Relaxed surfaces of GaCoO3 (C2/m)

Miller indices refer to the conventional cell with roughly a = 11.9 Å, b = 3.0 Å, c = 5.7 Å, beta = 103.5°. A slab's termination, or an adsorbate's site, needn't be the most stable one. Unless it was free, the lattice is the bulk crystal's, which may come from another functional.

A (100) slab (6 Co, 6 Ga and 18 O atoms), relaxed in r2SCAN:
30
Lattice="2.9597 0 0 0 5.7141 0 0 0 29.5311" pbc="T T F"
O 0 3.119 7.043
O 0 5.546 7.051
Co 1.48 4.334 7.228
Ga 0 1.48 7.933
O 1.48 1.455 9.008
O 1.48 4.304 9.058
Ga 0 4.426 10.103
Co 1.48 1.496 10.89
O 0 0.288 11.038
O 0 2.762 11.006
O 1.48 1.666 12.782
O 1.48 4.138 12.754
Co 0 2.929 12.891
Ga 1.48 0.007 13.696
O 0 0.084 14.745
O 0 2.938 14.786
Ga 1.48 3.014 15.835
Co 0 0.092 16.64
O 1.48 1.355 16.749
O 1.48 4.598 16.777
O 0 0.259 18.525
O 0 2.733 18.493
Co 1.48 1.525 18.641
Ga 0 4.31 19.428
O 1.48 1.566 20.523
O 1.48 4.432 20.473
Ga 0 1.541 21.598
Co 1.48 4.402 22.303
O 0 3.19 22.48
O 0 5.616 22.488

A (20-1) slab (6 Co, 6 Ga and 18 O atoms), relaxed in r2SCAN:
30
Lattice="2.9597 0 0 1.4799 7.1848 0 0 0 26.6039" pbc="T T F"
O 2.96 6.48 7.039
Ga 1.48 5.589 7.562
O 2.96 1.553 7.689
O 1.48 3.806 7.818
Co 1.48 0.652 8.438
Co 2.96 3.033 8.754
O 1.48 6.801 9.238
O 1.48 2.112 9.693
O 2.96 4.537 9.978
Ga 1.48 5.44 10.496
Ga 1.48 2.014 11.556
O 1.48 0.268 12.198
O 2.96 2.861 12.195
O 1.48 5.229 12.361
Co 2.96 4.398 13.313
Co 1.48 6.866 13.291
O 2.96 6.036 14.242
O 2.96 1.218 14.409
O 1.48 3.812 14.406
Ga 1.48 2.065 15.048
Ga 2.96 5.824 16.108
O 1.48 6.727 16.626
O 1.48 1.967 16.911
O 2.96 4.463 17.366
Co 2.96 1.046 17.849
Co 1.48 3.427 18.165
O 1.48 0.273 18.786
O 2.96 2.526 18.915
Ga 2.96 5.675 19.042
O 1.48 4.784 19.565

A (40-1) slab (8 Co, 8 Ga and 24 O atoms), relaxed in r2SCAN:
40
Lattice="2.9597 0 0 1.4799 11.557 0 0 0 25.7981" pbc="T T F"
O 1.48 7.844 7.197
O 2.96 10.626 7.481
Ga 1.48 9.612 7.654
Co 2.96 6.819 7.886
O 1.48 5.704 8.309
O 2.96 0.931 8.956
Co 2.96 11.379 9.308
O 2.96 7.796 9.423
O 1.48 10.101 9.644
O 1.48 2.934 9.882
Ga 1.48 4.746 9.911
Ga 1.48 8.388 10.321
Co 2.96 1.91 10.5
O 2.96 5.324 10.828
O 1.48 0.69 11.01
O 1.48 7.4 11.879
O 2.96 2.86 12.225
Co 2.96 6.265 12.441
O 2.96 9.538 12.558
Ga 2.96 11.424 12.703
Ga 1.48 3.416 13.095
O 1.48 5.302 13.24
Co 1.48 8.575 13.357
O 2.96 0.423 13.573
O 2.96 7.44 13.919
O 1.48 2.593 14.788
O 1.48 9.516 14.97
Co 2.96 1.373 15.298
Ga 2.96 6.452 15.477
O 1.48 0.349 15.916
Ga 2.96 10.094 15.887
O 2.96 4.739 16.154
O 1.48 7.044 16.375
Co 1.48 3.461 16.49
O 2.96 2.352 16.842
O 2.96 9.136 17.489
Co 1.48 8.021 17.912
Ga 2.96 5.228 18.144
O 1.48 4.214 18.317
O 2.96 6.996 18.601
